Crystal record: Zr2Rh2AsP (P-4m2)

Zr2Rh2AsP was derived from ZrRhAs (F-43m; itself a constructed crystal) by replacing 50% of the As by P in an ordered pattern.

Structure relaxed by r2SCAN in our DFT code. Also run on that structure: the hybrid HSE06 (VASP). Relaxed separately: PBEsol (our DFT code).

Computing times, on virtual CPUs of a shared AMD EPYC server
Method | k-points | One run
r2SCAN (our DFT code) | 6×6×4 | 42 s on 1 CPU
PBEsol (our DFT code) | 6×6×4 | 17 s on 1 CPU
MS2 (GPAW) | 6×6×4 | not given
HSE06 (VASP) | 3×3×3 | not given
DD-RSH-CAM (our DFT code) | 3×3×3 | 41 s on 1 CPU
RPA@r2SCAN (VASP) | n/a | not given
PBEsol+DMFT (w2dynamics) | 10×10×8 | not given
One run is the wall time to compute the 6-atom cell from scratch, at fixed geometry with those k-points, plus any analysis of its bands, orbitals and charges, which differs between methods. One run of DD-RSH-CAM (our DFT code) leaves out the run for its permittivity. The RPA's time for a cell covers about twenty starts of its program, on the primitive cell and several k-meshes, which count as one run. DMFT's k-points and times are for primitive cells, which can have fewer atoms, and one run covers its bands and all the iterations of its loop.

The formation energy's elemental references include orthorhombic P.

data_Zr2Rh2AsP
_symmetry_space_group_name_H-M 'P-4m2'
_symmetry_Int_Tables_number 115
_cell_length_a 4.253
_cell_length_b 4.253
_cell_length_c 6.019
_cell_angle_alpha 90
_cell_angle_beta 90
_cell_angle_gamma 90
loop_
_atom_site_label
_atom_site_fract_x
_atom_site_fract_y
_atom_site_fract_z
P1 0 0 0.5
As1 0.5 0.5 0
Zr1 0 0 0
Zr2 0.5 0.5 0.5
Rh1 0.5 0 0.2554

Property | Method and value
Band gap (eV) | r2SCAN gives 1.48, HSE06 gives 1.77, PBEsol gives 1.36
Formation energy (eV/atom) | r2SCAN gives −1.172, PBEsol gives −1.059
Volume per atom (Å³) | r2SCAN gives 18.15, PBEsol gives 17.78
Mean static permittivity | r2SCAN gives 21.1, PBEsol gives 22.3
Bulk modulus (GPa) | PBEsol gives 169
Harmonic-mean electron mass (m_e) | r2SCAN gives 0.413

In r2SCAN the gap is indirect; the valence edge is mainly Zr d. Dynamical mean-field theory (PBEsol+DMFT in w2dynamics; U = 4.5 eV and J = 0.67 eV on Rh d; a static U of 2 eV on As p and 2 eV on P p) describes the paramagnet at 600 K. Such results depend on U and J, and a gap is typically 0.6 eV off. The paramagnet is an insulator, whose states are 29% Rh d just below the gap and 21% just above. It has a gap of about 1.3 eV and no large unscreened d moment.

At 0 K, r2SCAN finds no imaginary vibration at the zone centre, though the machine-learned potential SevenNet-0 finds a vibration that is very soft or unstable. The RPA's numerical error is about 5 meV per atom in a crystal with a clear gap and 15 in one without, or at times three times that, so it doesn't resolve smaller differences. In RPA@r2SCAN (VASP), at the r2SCAN geometry, this crystal's formation energy from the elements is −1.065 eV/atom.